Relaxed structures: BN on HfNCl

In the stack, the two sheets are strained by up to about 3% to share a cell.

The stack (B19Cl18Hf18N37), relaxed in r2SCAN+rVV10:
92
Lattice="10.7978 0 0 -5.3989 9.3511 0 0 0 23.5676" pbc="T T F"
Cl 1.799 1.038 7.024
Cl 5.399 1.04 7.024
Cl 8.999 1.038 7.024
Cl 0 4.157 7.025
Cl 3.6 4.156 7.024
Cl 7.198 4.156 7.024
Cl -1.798 7.272 7.025
Cl 1.798 7.272 7.025
Cl 5.399 7.274 7.024
Hf 0 0 8.815
Hf 3.599 0 8.815
Hf 7.198 0 8.815
Hf -1.799 3.117 8.815
Hf 1.8 3.117 8.815
Hf 5.399 3.117 8.815
Hf -3.599 6.234 8.815
Hf 0 6.234 8.815
Hf 3.599 6.234 8.815
N 0 2.079 9.251
N 3.599 2.078 9.251
N 7.199 2.078 9.251
N -1.8 5.195 9.251
N 1.8 5.195 9.251
N 5.399 5.195 9.251
N -3.598 8.312 9.251
N 0 8.312 9.252
N 3.599 8.312 9.251
N 0 0 10.959
N 3.598 0 10.96
N 7.199 0 10.96
N -1.799 3.116 10.959
N 1.799 3.116 10.96
N 5.399 3.117 10.959
N -3.6 6.235 10.96
N 0 6.234 10.959
N 3.6 6.235 10.96
Hf 0 2.078 11.396
Hf 3.599 2.078 11.396
Hf 7.199 2.078 11.396
Hf -1.8 5.195 11.396
Hf 1.8 5.195 11.396
Hf 5.399 5.195 11.396
Hf -3.599 8.312 11.396
Hf 0 8.312 11.396
Hf 3.6 8.312 11.396
Cl 1.798 1.039 13.188
Cl 5.399 1.04 13.188
Cl 9.001 1.039 13.188
Cl 0 4.158 13.186
Cl 3.599 4.157 13.187
Cl 7.199 4.155 13.186
Cl -1.799 7.271 13.187
Cl 1.797 7.272 13.187
Cl 5.399 7.274 13.188
N 1.731 0.006 16.571
B 0.31 0.17 16.565
N 8.266 0.498 16.573
B 6.846 0.662 16.565
N 4.004 0.99 16.566
B 2.583 1.154 16.566
N -0.258 1.482 16.563
B 9.119 1.646 16.565
N 6.277 1.975 16.566
B 4.857 2.138 16.566
N 2.015 2.467 16.565
B 0.594 2.631 16.568
N 8.551 2.959 16.562
B 7.13 3.123 16.567
N 4.288 3.451 16.572
B 2.868 3.615 16.565
N 0.026 3.943 16.583
B -1.395 4.107 16.567
N 6.561 4.435 16.576
B 5.14 4.599 16.569
N 2.299 4.928 16.563
B 0.878 5.091 16.568
N -1.963 5.42 16.56
B 7.414 5.584 16.565
N 4.572 5.912 16.564
B 3.151 6.076 16.565
N 0.31 6.404 16.562
B -1.111 6.569 16.566
N -3.952 6.897 16.564
B 5.425 7.06 16.565
N 2.584 7.389 16.575
B 1.163 7.552 16.566
N -1.679 7.881 16.579
B -3.1 8.044 16.57
N 4.856 8.373 16.568
B 3.436 8.537 16.57
N 0.594 8.865 16.563
B -0.827 9.029 16.567
